Relaxed structures from a DFT study of these cases:
- an O vacancy with added 2 H near the interface of amorphous Al2O3 on amorphous InGa3Zn2O8
- an O vacancy near the interface of amorphous Al2O3 on amorphous InGa3Zn2O8

They can include metastable forms and reference structures, such as a clean host or a free molecule. Learned potentials proposed many of the starting structures, and made any amorphous part.

A periodic cell (Al52Ga30H2In10O157Zn20, charge +2), relaxed in r2SCAN:
271
Lattice="11 0 0 0 11 0 0 0 25.3497" pbc="T T T"
Ga 8.412 3.811 0.197
O 7.878 9.365 0.16
O 0.255 9.915 0.247
In 2.543 3.902 0.378
Zn 7.498 0.283 0.683
Zn 3.611 0.677 0.665
H 6.154 7.103 0.798
Ga 5.558 5.087 0.945
Ga 9.578 9.1 0.886
O 3.752 5.53 1.049
Ga 3.183 7.317 1.066
O 5.775 3.153 1.207
O 8.95 5.387 1.16
In 10.945 6.167 1.215
O 1.394 7.748 1.23
O 9.092 2.749 1.55
Zn 0.041 2.846 1.647
O 0.376 0.941 1.749
O 2.976 2.314 1.666
O 3.254 10.118 1.73
Zn 1.38 9.933 1.895
O 8.939 10.55 2.113
O 6.225 0.325 2.18
O 0.771 4.477 2.328
O 9.817 7.799 2.295
Zn 8.245 6.501 2.539
Ga 6.009 2.063 2.635
O 3.945 7.795 2.698
O 5.936 5.536 2.777
Ga 10.217 0.404 3.142
O 7.205 7.988 3.103
Zn 8.834 3.498 3.257
Ga 5.575 7.315 3.427
Ga 3.82 9.888 3.446
Ga 2.793 2.028 3.451
In 7.264 10.012 3.477
O 0.32 9.867 3.595
O 7.283 2.447 3.898
O 4.622 2.55 3.863
Zn 4.7 4.572 3.893
O 0.904 6.724 3.863
Ga 10.68 8.1 3.927
O 2.836 0.364 4.128
Ga 1.24 4.813 4.084
H 7.386 5.006 4.072
O 9.956 1.924 4.241
O 8.341 5.144 4.228
Zn 2.741 7.156 4.328
O 5.388 9.692 4.375
O 1.735 2.958 4.586
O 3.065 5.232 4.669
O 8.654 10.702 4.91
O 2.909 8.937 4.989
Zn 1.556 10.376 5.124
Ga 8.242 1.516 5.22
O 5.037 7.216 5.187
Ga 5.41 2.45 5.588
O 5.875 4.262 5.6
O 9.949 7.979 5.579
O 0.434 4.694 5.795
Zn 10.653 2.889 5.911
Ga 4.539 8.86 6.009
O 6.573 1.12 6.064
Zn 4.697 5.836 6.404
O 8.727 2.805 6.524
In 2.36 3.848 6.568
In 7.668 4.846 6.594
Zn 10.707 6.358 6.573
In 9.094 9.558 6.693
O 0.487 10.293 6.664
O 3.998 2.459 6.765
O 4.474 10.461 6.992
O 7.047 9.17 7.186
O 1.347 7.067 7.374
Ga 6.254 10.805 7.386
O 0.905 2.447 7.459
O 9.215 5.708 7.53
O 6.193 6.08 7.639
Ga 0.828 8.736 7.741
Zn 1.443 0.551 7.808
O 3.571 5.085 7.764
O 4.152 8.075 7.819
O 8.86 0.215 8.108
O 10.092 8.764 8.429
Ga 4.427 1.932 8.473
In 8.046 2.154 8.541
O 6.109 1.17 8.687
O 7.111 4.02 8.736
Zn 2.831 6.725 8.707
Ga 3.812 9.812 8.71
In 6.151 7.849 8.81
O 3.131 0.758 8.912
Ga 5.377 4.853 8.927
O 1.956 9.605 8.853
Ga 0.356 2.751 9.25
Zn 8.845 5.131 9.334
O 9.625 3.238 9.561
O 5.484 9.733 9.605
O 0.232 0.892 9.73
O 4.529 3.31 9.685
O 1.62 3.962 9.817
Ga 9.582 10.937 9.826
O 7.788 7.26 9.941
Ga 9.504 7.897 9.926
O 4.861 6.308 9.977
Zn 1.9 0.079 10.395
O 10.082 6.243 10.435
Zn 6.288 0.241 10.578
O 8.197 1.027 10.568
O 2.08 6.955 10.58
Ga 3.085 3.354 10.835
O 9.799 9.47 10.977
In 0.779 5.403 11.221
O 3.028 9.8 11.248
O 2.457 1.754 11.503
In 9.182 2.59 11.719
Zn 7.872 6.323 11.757
Ga 4.467 6.367 11.785
Ga 2.21 8.304 11.867
O 5.316 1.037 12.046
O 3.529 4.689 12.041
O 0.019 3.54 12.067
O 8.183 4.448 12.098
O 6.106 6.923 12.405
Zn 3.695 0.144 12.508
O 10.304 1.033 12.8
Ga 1.079 1.538 12.779
Ga 9.883 9.117 12.849
O 3.506 7.488 12.951
O 8.528 7.851 12.953
O 0.656 8.343 12.975
O 0.704 5.656 13.307
Ga 6.196 1.868 13.396
O 1.983 0.029 13.455
Ga 6.772 8.259 13.539
O 8.044 2.112 13.611
O 5.997 3.681 13.651
Zn 4.114 4.124 13.764
Al 7.836 4.1 13.811
O 6.596 10.056 13.758
Al 0.188 4.073 13.857
O 1.401 2.781 14.029
Al 0.749 7.088 14.275
O 9.742 10.024 14.443
Ga 9.471 0.935 14.582
O 9.552 4.031 14.571
O 7.523 5.615 14.775
Al 3.781 7.517 14.792
O 4.232 5.717 14.987
O 5.544 1.37 15.107
O 5.799 7.628 15.078
O 3.429 9.319 15.065
Al 2.051 10.474 15.105
O 2.138 6.844 15.275
O 10.377 7.291 15.324
Al 6.513 10.856 15.301
O 3.334 3.442 15.509
Al 5.904 5.801 15.61
Al 8.816 6.499 15.706
Al 1.541 2.516 15.804
O 0.865 4.308 15.841
Al 2.571 5.156 15.843
O 8.103 0.382 15.904
O 10.587 1.911 15.867
O 2.355 0.947 16.021
Al 10 8.999 15.955
O 0.744 9.652 16.016
O 8.31 8.218 16.069
Al 4.844 2.71 16.154
Al 9.878 3.577 16.363
O 5.874 4.138 16.466
O 5.8 9.822 16.512
Al 6.641 8.223 16.721
Al 4.133 9.372 16.706
O 8.18 2.89 16.946
O 9.07 5.198 16.924
O 4.145 7.663 17.012
O 6.754 6.382 17.171
Al 7.393 4.44 17.35
Al 8.075 1.229 17.462
O 4.409 1.958 17.65
O 2.68 5.316 17.592
O 1.659 2.577 17.747
Al 1.244 9.628 17.743
O 3.002 10.201 17.653
Al 2.79 1.03 17.89
Al 2.978 6.987 18.142
O 10.29 9.125 18.076
O 10.438 3.481 18.178
O 1.512 7.968 18.232
O 6.644 0.652 18.328
Al 1.325 4.34 18.342
O 6.964 8.564 18.445
O 9.47 0.822 18.477
Al 0.038 1.81 18.514
O 1.02 0.216 18.558
O 0.254 5.731 18.623
Al 9.582 5.064 18.931
Al 7.368 6.861 18.911
Al 10.87 7.448 18.945
O 7.612 4.793 19.079
O 9.114 6.875 19.071
Al 5.234 1.592 19.198
Al 6.497 10.096 19.337
Al 9.557 10.245 19.327
O 3.501 0.958 19.664
O 4.879 9.361 19.709
O 3.588 6.811 19.775
O 6.026 2.96 20.136
O 2.052 4.231 20.06
O 6.106 6.485 20.114
O 0.604 1.898 20.226
O 8.057 10.062 20.229
Al 1.123 0.147 20.446
Al 6.281 4.739 20.512
O 5.821 0.5 20.62
O 2.256 9.738 20.613
O 9.884 4.692 20.66
O 0.294 7.512 20.673
Al 5.029 7.844 20.678
O 10.567 10.325 20.738
Al 3.92 10.513 20.669
Al 3.063 5.511 20.821
Al 1.45 3.015 21.225
Al 6.659 1.858 21.458
O 4.507 4.697 21.486
Al 0.16 5.816 21.489
Al 1.843 8.138 21.53
O 6.33 8.563 21.764
O 1.898 6.237 21.915
O 3.707 8.099 21.947
Al 7.713 9.558 21.893
O 8.34 2.336 21.96
O 7.292 4.88 22.044
Al 8.983 4.195 22.125
O 1.126 0.406 22.255
O 2.825 2.433 22.252
O 0.546 3.958 22.369
Al 10.741 10.181 22.548
O 4.039 10.897 22.497
Al 4.245 3.398 22.661
O 9.225 9.056 22.688
O 5.732 2.461 22.849
O 9.943 6 22.767
O 7.213 0.064 22.887
Al 2.6 0.803 23.032
O 0.92 8.831 23.032
Al 8.529 1.335 23.441
Al 6.705 5.749 23.472
Al 9.405 7.467 23.485
Al 5.49 10.764 23.542
Al 4.275 7.924 23.567
O 10.05 0.489 23.843
O 5.206 6.497 23.83
O 9.355 3.752 23.919
Al 0.119 3.987 24.033
O 7.757 7.075 23.992
O 5.421 9.141 24.282
O 4.152 3.506 24.429
O 2.169 0.546 24.691
Al 5.788 2.569 24.745
O 2.919 8.02 24.698
O 6.739 4.546 24.847
Al 1.092 8.42 24.781
O 5.199 0.854 24.907
O 7.602 1.915 24.865
O 1 5.172 24.998
O 10.345 7.696 24.975
Al 6.726 8.147 24.957
O 0.601 2.607 25.053
Al 0.44 0.764 25.164

A periodic cell (Al52Ga30H2In10O157Zn20, charge +2), relaxed in r2SCAN:
271
Lattice="11 0 0 0 11 0 0 0 25.3497" pbc="T T T"
O 7.826 9.428 -0.002
Ga 8.384 3.787 0.245
O 0.265 9.957 0.186
In 2.468 3.86 0.446
Zn 7.392 0.298 0.582
Zn 3.705 0.637 0.679
H 6.473 7.202 0.708
Ga 9.546 9.221 0.771
Ga 5.472 4.923 0.98
O 3.723 5.507 1.007
Ga 3.139 7.291 1.095
O 5.774 3.061 1.177
O 8.892 5.391 1.271
In 10.926 6.194 1.327
O 1.372 7.82 1.302
Zn 7.854 6.983 1.601
O 3.032 2.261 1.674
O 8.984 2.869 1.726
O 3.227 10.083 1.706
O 0.331 0.947 1.761
Zn 10.897 2.833 1.823
Zn 1.347 9.91 1.897
O 8.889 10.572 2.04
O 6.208 0.338 2.179
O 9.705 7.871 2.155
O 0.835 4.431 2.302
Ga 6.041 2.066 2.677
O 5.917 5.462 2.739
O 3.974 7.75 2.687
Zn 8.421 4.101 3.102
Ga 10.157 0.358 3.156
O 7.244 7.917 3.211
Ga 5.597 7.225 3.447
Ga 3.801 9.856 3.419
In 7.224 9.975 3.436
Ga 2.806 1.997 3.456
O 0.255 9.817 3.565
O 0.769 6.686 3.749
Ga 10.528 8.075 3.841
O 4.625 2.533 3.876
O 7.294 2.627 3.884
Zn 4.715 4.571 3.961
O 2.795 0.32 4.102
Ga 1.226 4.775 4.079
Zn 2.631 7.147 4.243
O 10.034 1.823 4.296
H 8.363 6.238 4.349
O 5.354 9.689 4.363
O 1.768 2.949 4.591
O 3.029 5.271 4.617
O 8.529 5.311 4.578
O 8.603 10.716 4.838
O 2.869 8.889 4.946
Ga 8.273 1.599 5.107
Zn 1.5 10.328 5.077
O 5.064 7.193 5.201
O 9.867 7.964 5.526
Ga 5.383 2.457 5.61
O 5.796 4.262 5.671
O 0.444 4.679 5.8
Zn 10.646 2.87 5.878
O 6.585 1.133 5.971
Ga 4.499 8.828 5.971
Zn 4.664 5.857 6.443
O 8.705 2.833 6.501
Zn 10.644 6.334 6.537
In 2.343 3.834 6.574
In 7.657 4.872 6.554
In 9.088 9.592 6.642
O 0.46 10.266 6.639
O 3.957 2.418 6.769
O 4.449 10.437 6.95
O 7.047 9.195 7.175
Ga 6.233 10.822 7.265
O 1.296 7.048 7.351
O 0.893 2.422 7.455
O 9.181 5.743 7.575
O 6.185 6.073 7.663
Ga 0.796 8.718 7.725
Zn 1.438 0.53 7.769
O 3.535 5.075 7.776
O 4.124 8.055 7.792
O 8.893 0.232 8.077
O 10.06 8.771 8.411
Ga 4.414 1.914 8.475
In 8.039 2.146 8.488
O 6.101 1.143 8.622
Zn 2.784 6.712 8.69
Ga 3.798 9.802 8.673
O 7.104 4.003 8.779
In 6.134 7.865 8.787
O 1.94 9.593 8.819
O 3.119 0.735 8.906
Ga 5.385 4.846 8.941
Ga 0.344 2.723 9.235
Zn 8.823 5.082 9.329
O 9.615 3.207 9.562
O 5.423 9.707 9.626
O 0.218 0.877 9.743
O 4.516 3.296 9.68
O 1.588 3.95 9.826
Ga 9.571 10.914 9.799
Ga 9.467 7.885 9.89
O 4.836 6.3 9.98
O 7.736 7.337 9.982
Zn 1.873 0.049 10.37
Zn 6.277 0.218 10.533
O 8.176 0.997 10.547
O 9.996 6.23 10.48
O 2.002 6.942 10.558
Ga 3.069 3.355 10.823
O 9.804 9.451 10.965
In 0.72 5.386 11.214
O 2.978 9.784 11.254
O 2.45 1.75 11.496
In 9.154 2.561 11.699
Zn 7.892 6.314 11.742
Ga 4.485 6.343 11.783
Ga 2.181 8.275 11.848
O 5.319 1.013 12.035
O 3.533 4.673 12.042
O 10.993 3.516 12.079
O 8.182 4.429 12.116
O 6.115 6.879 12.437
Zn 3.671 0.151 12.465
O 10.29 1.022 12.802
Ga 1.062 1.54 12.758
Ga 9.876 9.105 12.829
O 3.494 7.465 12.927
O 8.535 7.828 12.979
O 0.648 8.326 12.991
O 0.686 5.632 13.317
O 1.972 0.039 13.45
Ga 6.192 1.84 13.39
Ga 6.777 8.242 13.537
O 8.04 2.089 13.623
O 6 3.654 13.668
Zn 4.125 4.095 13.751
Al 7.828 4.085 13.821
O 6.613 10.04 13.771
Al 0.163 4.048 13.857
O 1.369 2.756 14.045
Al 0.739 7.066 14.28
O 9.734 10.012 14.432
Ga 9.464 0.923 14.577
O 9.539 4.014 14.603
Al 3.773 7.495 14.749
O 7.519 5.6 14.803
O 4.23 5.699 14.978
O 5.552 1.358 15.117
O 5.785 7.621 15.082
O 3.4 9.289 15.057
Al 2.037 10.467 15.083
O 2.138 6.82 15.279
O 10.378 7.277 15.348
Al 6.524 10.851 15.306
O 3.342 3.409 15.499
Al 5.896 5.798 15.62
Al 8.812 6.491 15.718
Al 1.536 2.484 15.812
Al 2.574 5.113 15.812
O 8.111 0.374 15.929
O 10.572 1.888 15.9
O 0.867 4.281 15.865
Al 9.992 8.996 15.933
O 2.367 0.917 16.035
O 0.734 9.658 16.021
O 8.308 8.211 16.086
Al 4.854 2.696 16.167
Al 9.861 3.554 16.381
O 5.866 4.139 16.485
O 5.789 9.822 16.505
Al 6.631 8.227 16.723
Al 4.125 9.362 16.676
O 8.169 2.887 17.019
O 9.052 5.19 16.954
O 4.154 7.664 17.044
O 6.728 6.395 17.196
Al 7.367 4.444 17.39
Al 8.09 1.21 17.493
O 2.685 5.27 17.562
O 4.446 1.955 17.685
O 1.669 2.556 17.749
Al 1.255 9.643 17.739
O 3.043 10.187 17.688
Al 2.826 1.023 17.903
Al 2.916 6.95 18.047
O 10.307 9.142 18.121
O 10.456 3.486 18.187
O 1.514 7.982 18.212
Al 1.295 4.325 18.297
O 6.673 0.626 18.375
O 6.942 8.587 18.447
O 9.472 0.802 18.531
Al 0.045 1.798 18.525
O 0.271 5.769 18.55
O 1.052 0.216 18.567
Al 9.605 5.115 18.885
Al 7.363 6.893 18.934
Al 10.872 7.476 18.923
O 9.116 6.909 19.044
O 7.561 4.879 19.115
Al 5.28 1.612 19.259
Al 6.542 10.102 19.397
Al 9.571 10.225 19.392
O 3.531 0.946 19.691
O 3.521 6.725 19.697
O 5.005 9.315 19.95
O 1.997 4.22 20.051
O 0.614 1.893 20.226
O 6.077 2.972 20.189
O 6.141 6.612 20.255
O 8.068 9.925 20.317
Al 1.176 0.15 20.439
Al 4.762 7.691 20.522
Al 6.309 4.76 20.571
O 9.949 4.795 20.603
O 2.312 9.717 20.617
O 5.859 0.508 20.667
O 0.302 7.542 20.658
Al 3.971 10.546 20.73
Al 3.019 5.45 20.806
O 10.601 10.37 20.785
Al 1.424 3.007 21.249
Al 0.189 5.852 21.449
Al 6.817 1.852 21.549
O 4.507 4.747 21.491
Al 1.822 8.17 21.547
O 8.486 2.635 21.864
O 1.905 6.252 21.892
O 3.753 8.027 21.968
Al 9.054 4.345 22.082
O 7.335 4.986 22.057
Al 7.929 9.934 22.088
O 1.222 0.45 22.23
O 2.857 2.492 22.242
O 0.522 3.952 22.397
O 4.017 10.896 22.527
Al 10.838 10.297 22.615
O 7.621 0.552 22.669
Al 4.283 3.435 22.682
O 9.98 6.006 22.747
O 9.359 9.171 22.776
O 6.495 9.267 22.824
O 5.8 2.568 22.851
O 0.975 8.876 23.039
Al 2.645 0.886 23.062
Al 8.781 1.737 23.429
Al 9.489 7.516 23.445
Al 6.803 5.757 23.534
Al 5.366 10.496 23.604
Al 4.134 7.855 23.659
O 10.196 0.68 23.848
O 5.402 6.706 23.812
O 7.866 7.097 23.913
O 9.372 3.715 23.957
Al 0.132 4.04 24.082
O 4.153 3.49 24.456
Al 6.659 8.31 24.472
O 2.224 0.637 24.715
Al 5.825 2.519 24.704
O 2.736 7.725 24.659
O 4.993 9.092 24.659
O 5.322 0.772 24.85
Al 1.05 8.395 24.799
O 7.663 2.017 24.873
O 6.737 4.596 24.899
O 0.957 5.246 25.047
O 10.359 7.698 24.962
O 0.625 2.689 25.146
Al 0.497 0.842 25.22

A periodic cell (Al52Ga30H2In10O157Zn20), relaxed in r2SCAN:
271
Lattice="11 0 0 0 11 0 0 0 25.3497" pbc="T T T"
O 7.893 9.379 0.141
Ga 8.443 3.869 0.184
O 0.29 9.936 0.226
In 2.551 3.917 0.43
Zn 7.53 0.329 0.698
Zn 3.644 0.648 0.675
H 6.163 6.975 0.734
Ga 5.598 5.129 0.916
Ga 9.602 9.142 0.864
O 3.8 5.548 1.061
O 8.976 5.468 1.084
Ga 3.202 7.332 1.088
O 5.796 3.198 1.196
In 10.983 6.179 1.206
O 1.413 7.758 1.215
O 3.015 2.277 1.644
O 9.061 2.815 1.56
Zn 10.994 2.85 1.667
O 3.261 10.059 1.701
O 0.378 0.95 1.762
Zn 1.375 9.987 1.91
O 8.958 10.603 2.06
O 6.196 0.334 2.153
O 0.875 4.459 2.231
O 9.848 7.871 2.27
Ga 5.965 2.077 2.623
Zn 8.382 6.558 2.596
O 3.947 7.747 2.74
O 5.915 5.517 2.883
O 7.179 8.015 2.931
Ga 10.196 0.425 3.187
Zn 8.749 3.575 3.278
Ga 2.774 2.002 3.43
H 6.808 5.258 3.381
Ga 3.805 9.833 3.434
In 7.278 10.032 3.428
Ga 5.59 7.476 3.575
O 0.334 9.893 3.608
O 4.584 2.539 3.848
O 0.839 6.708 3.781
O 7.241 2.446 3.874
Ga 10.679 8.131 3.928
Zn 4.605 4.561 3.984
Ga 1.181 4.78 4.035
O 2.871 0.327 4.106
O 8.174 5.236 4.063
O 9.91 1.979 4.233
Zn 2.662 7.136 4.32
O 5.402 9.501 4.299
O 1.695 2.936 4.535
O 2.967 5.248 4.637
O 8.687 10.725 4.835
O 2.914 8.891 5.002
Zn 1.585 10.373 5.142
Ga 8.192 1.53 5.202
O 5.112 7.133 5.311
Ga 5.355 2.399 5.589
O 5.774 4.218 5.623
O 9.912 7.995 5.563
O 0.34 4.694 5.723
Zn 10.559 2.903 5.927
O 6.514 1.025 5.972
Ga 4.521 8.779 6.063
In 7.697 4.989 6.185
O 8.592 2.885 6.487
In 2.288 3.853 6.526
Zn 4.703 5.743 6.549
Zn 10.67 6.358 6.551
O 3.908 2.409 6.73
In 9.06 9.588 6.66
O 0.51 10.313 6.68
O 4.464 10.412 6.977
O 7.021 9.133 7.162
O 0.852 2.458 7.426
O 9.112 5.732 7.432
O 1.237 7.102 7.417
Ga 6.252 10.792 7.397
O 3.385 5.104 7.735
O 6.26 5.905 7.724
Zn 1.478 0.601 7.759
Ga 0.786 8.786 7.788
O 4.152 8.024 7.854
O 8.779 0.271 8.031
Ga 4.38 1.954 8.443
In 8.017 2.238 8.521
O 10.046 8.932 8.505
O 6.083 1.221 8.634
Zn 2.76 6.703 8.689
Ga 3.812 9.796 8.711
In 6.159 7.81 8.784
O 3.115 0.744 8.913
O 1.976 9.538 8.92
Ga 0.372 2.73 9.235
Ga 5.582 4.815 9.15
Zn 8.834 5.136 9.235
O 7.207 3.996 9.352
O 9.663 3.234 9.526
O 5.5 9.75 9.566
O 0.228 0.865 9.704
O 4.499 3.325 9.659
Ga 9.575 10.893 9.723
O 1.622 3.958 9.818
O 4.894 6.305 10.015
O 7.766 7.333 10.003
Ga 9.485 7.936 9.956
O 10.087 6.255 10.334
Zn 1.868 0.047 10.385
Zn 6.3 0.265 10.537
O 8.203 0.995 10.536
O 2.112 6.954 10.613
Ga 3.083 3.375 10.832
O 9.81 9.489 11.02
In 0.761 5.422 11.155
O 3.023 9.826 11.299
O 2.462 1.778 11.535
In 9.131 2.586 11.642
Zn 7.865 6.299 11.741
Ga 4.465 6.382 11.802
Ga 2.218 8.316 11.886
O 5.338 1.05 12.044
O 0.007 3.516 11.982
O 3.544 4.694 12.058
O 8.287 4.479 12.197
Zn 3.683 0.21 12.491
O 6.115 6.889 12.457
O 10.304 1.097 12.846
Ga 1.081 1.588 12.805
Ga 9.886 9.118 12.861
O 3.516 7.498 12.979
O 8.552 7.824 12.992
O 0.675 8.349 13.013
O 0.637 5.653 13.283
Ga 6.209 1.877 13.394
O 1.983 0.089 13.49
Ga 6.795 8.246 13.546
O 8.052 2.127 13.642
O 6.017 3.69 13.676
Al 0.076 4.06 13.684
Zn 4.137 4.138 13.768
O 6.624 10.043 13.775
Al 7.86 4.085 13.859
O 1.312 2.869 14.085
Al 0.749 7.066 14.274
O 9.758 10.028 14.459
Ga 9.486 0.948 14.595
O 9.591 4.038 14.63
O 7.545 5.597 14.827
Al 3.786 7.513 14.809
O 4.255 5.718 15.015
O 5.558 1.37 15.112
O 5.822 7.627 15.1
O 3.421 9.318 15.078
Al 2.053 10.487 15.115
O 2.142 6.8 15.267
Al 6.533 10.86 15.303
O 10.4 7.285 15.354
O 3.345 3.437 15.505
Al 5.922 5.803 15.631
Al 8.84 6.496 15.73
Al 1.515 2.519 15.847
O 8.12 0.384 15.918
O 10.601 1.904 15.922
Al 2.615 5.143 15.885
O 2.359 0.958 16.035
Al 10.018 8.999 15.96
O 0.755 9.658 16.037
O 8.331 8.214 16.095
Al 4.856 2.708 16.156
O 0.928 4.292 16.153
Al 9.918 3.58 16.408
O 5.882 4.136 16.489
O 5.814 9.83 16.516
Al 6.655 8.228 16.729
Al 4.145 9.388 16.705
O 8.193 2.891 16.958
O 9.086 5.2 16.956
O 4.156 7.681 17.013
O 6.76 6.386 17.196
Al 7.408 4.438 17.362
Al 8.096 1.23 17.474
O 2.768 5.333 17.628
O 4.424 1.953 17.653
O 3.016 10.208 17.662
O 1.673 2.53 17.807
Al 1.259 9.627 17.76
Al 2.803 1.031 17.908
O 10.306 9.116 18.095
O 10.427 3.465 18.226
Al 1.309 4.355 18.215
Al 3.01 7.004 18.159
O 1.534 7.969 18.24
O 6.662 0.649 18.334
O 9.482 0.817 18.497
Al 0.054 1.806 18.548
O 6.976 8.569 18.453
O 1.022 0.196 18.59
O 0.255 5.743 18.592
Al 9.598 5.066 18.943
Al 7.38 6.865 18.924
Al 10.885 7.445 18.95
O 7.62 4.795 19.09
O 9.123 6.879 19.098
Al 5.251 1.587 19.2
Al 9.581 10.242 19.341
Al 6.514 10.099 19.351
O 3.525 0.953 19.673
O 4.894 9.364 19.713
O 3.609 6.837 19.793
O 2.034 4.251 20.022
O 6.045 2.954 20.128
O 6.117 6.49 20.125
O 8.076 10.062 20.235
O 0.607 1.882 20.261
Al 1.134 0.137 20.469
Al 6.286 4.735 20.506
O 5.841 0.498 20.623
O 2.272 9.734 20.613
O 9.906 4.694 20.665
O 0.32 7.501 20.674
Al 5.043 7.85 20.69
Al 3.934 10.508 20.681
Al 3.067 5.502 20.788
O 10.581 10.317 20.76
Al 1.469 3.037 21.198
Al 6.669 1.86 21.463
O 4.511 4.684 21.451
Al 0.192 5.805 21.499
Al 1.866 8.135 21.535
O 6.349 8.576 21.762
O 1.933 6.239 21.911
Al 7.733 9.565 21.901
O 8.352 2.336 21.951
O 7.311 4.881 22.025
O 3.726 8.131 21.953
Al 8.998 4.195 22.119
O 2.837 2.439 22.231
O 1.156 0.387 22.272
O 0.58 3.975 22.361
O 4.061 10.904 22.503
Al 10.762 10.181 22.57
Al 4.246 3.415 22.664
O 9.242 9.057 22.692
O 5.74 2.483 22.84
O 9.958 6.008 22.761
O 7.226 0.069 22.885
Al 2.624 0.82 23.039
O 0.944 8.824 23.03
Al 8.547 1.348 23.443
Al 6.72 5.752 23.446
Al 9.425 7.469 23.489
Al 4.29 7.911 23.568
Al 5.511 10.755 23.553
O 10.063 0.494 23.837
O 5.201 6.466 23.756
O 9.381 3.749 23.896
Al 0.149 3.992 24.029
O 7.764 7.081 23.974
O 5.444 9.122 24.292
O 4.151 3.517 24.427
O 2.193 0.569 24.695
Al 5.8 2.59 24.741
O 2.948 8.016 24.7
O 6.763 4.545 24.807
Al 1.12 8.427 24.786
O 5.212 0.866 24.892
O 7.612 1.926 24.851
O 1.036 5.191 24.961
O 10.369 7.72 24.962
Al 6.764 8.149 24.967
O 0.594 2.614 25.057
Al 0.465 0.784 25.174
